Relaxed point defects in LaPtAs (P63/mmc)

Each is one defect in a periodic cell, named by the atoms that it adds and removes. Nearby atoms may have rearranged, and its site needn't be the most stable one. Unless it was free, the lattice is the bulk crystal's, which may come from another functional.

One La vacancy (As28La27Pt28), relaxed in r2SCAN:
83
Lattice="-8.7516 -7.5791 0 10.9396 -3.7896 0 0 0 16.3067" pbc="T T T"
La -4.443 -7.572 0.01
La 0.028 -7.641 0.01
La -2.148 -3.735 0.01
As 0.035 -10.127 1.993
As -6.6 -6.335 1.993
As -2.188 -6.316 1.971
As 2.181 -6.282 1.955
As 6.538 -6.339 1.955
As 0.002 -2.485 1.993
As 4.409 -2.537 1.955
Pt -2.162 -8.845 2.112
Pt 2.187 -8.805 2.11
Pt -4.391 -5.074 2.112
Pt 4.376 -5.053 2.072
Pt 8.719 -5.072 2.11
Pt -0.011 -5.029 2.112
Pt 2.221 -1.282 2.11
La 0 0 4.002
La -4.388 -7.59 4.057
La 0.015 -7.584 4.057
La 4.352 -7.59 4.055
La -2.191 -3.774 4.057
La 2.19 -3.763 4.055
La 6.585 -3.805 4.055
Pt -2.183 -8.843 6.067
Pt 2.187 -8.837 6.073
Pt -4.379 -5.057 6.067
Pt 4.376 -5.053 6.066
Pt 8.747 -5.056 6.073
Pt -0.002 -5.048 6.067
Pt 2.193 -1.265 6.073
As 0.005 -10.109 6.175
As -6.569 -6.319 6.175
As -2.188 -6.316 6.17
As 2.186 -6.31 6.168
As 6.559 -6.321 6.168
As 0 -2.52 6.175
As 4.382 -2.528 6.168
La -4.377 -7.578 8.153
La 0 -7.581 8.153
La 4.374 -7.58 8.154
La -2.186 -3.789 8.153
La 2.188 -3.788 8.154
La 6.565 -3.79 8.154
La 0 0 8.153
As -2.194 -8.841 10.139
As 2.188 -8.849 10.131
As 0.002 -5.059 10.139
As 4.376 -5.053 10.137
As -4.371 -5.048 10.139
As 8.757 -5.05 10.131
As 2.182 -1.26 10.131
Pt -0.005 -10.103 10.234
Pt -6.559 -6.313 10.234
Pt -2.188 -6.316 10.241
Pt 2.19 -6.321 10.24
Pt 6.567 -6.312 10.24
Pt 0 -2.532 10.234
Pt 4.371 -2.526 10.24
La 4.379 -7.595 12.249
La 2.173 -3.785 12.249
La 6.576 -3.779 12.249
La -4.397 -7.564 12.251
La -0.002 -7.605 12.251
La -2.164 -3.779 12.251
La 0 0 12.305
Pt -0.033 -10.087 14.197
Pt -6.531 -6.296 14.197
Pt -2.188 -6.316 14.235
Pt 2.198 -6.339 14.194
Pt 6.579 -6.295 14.194
Pt 0.001 -2.564 14.197
Pt 4.35 -2.524 14.194
As 2.186 -8.883 14.313
As 4.376 -5.053 14.336
As 8.788 -5.034 14.313
As 2.153 -1.241 14.313
As -2.221 -8.832 14.352
As 0.007 -5.087 14.352
As -4.35 -5.029 14.352
La 4.336 -7.634 16.297
La 6.631 -3.796 16.297
La 2.16 -3.728 16.297
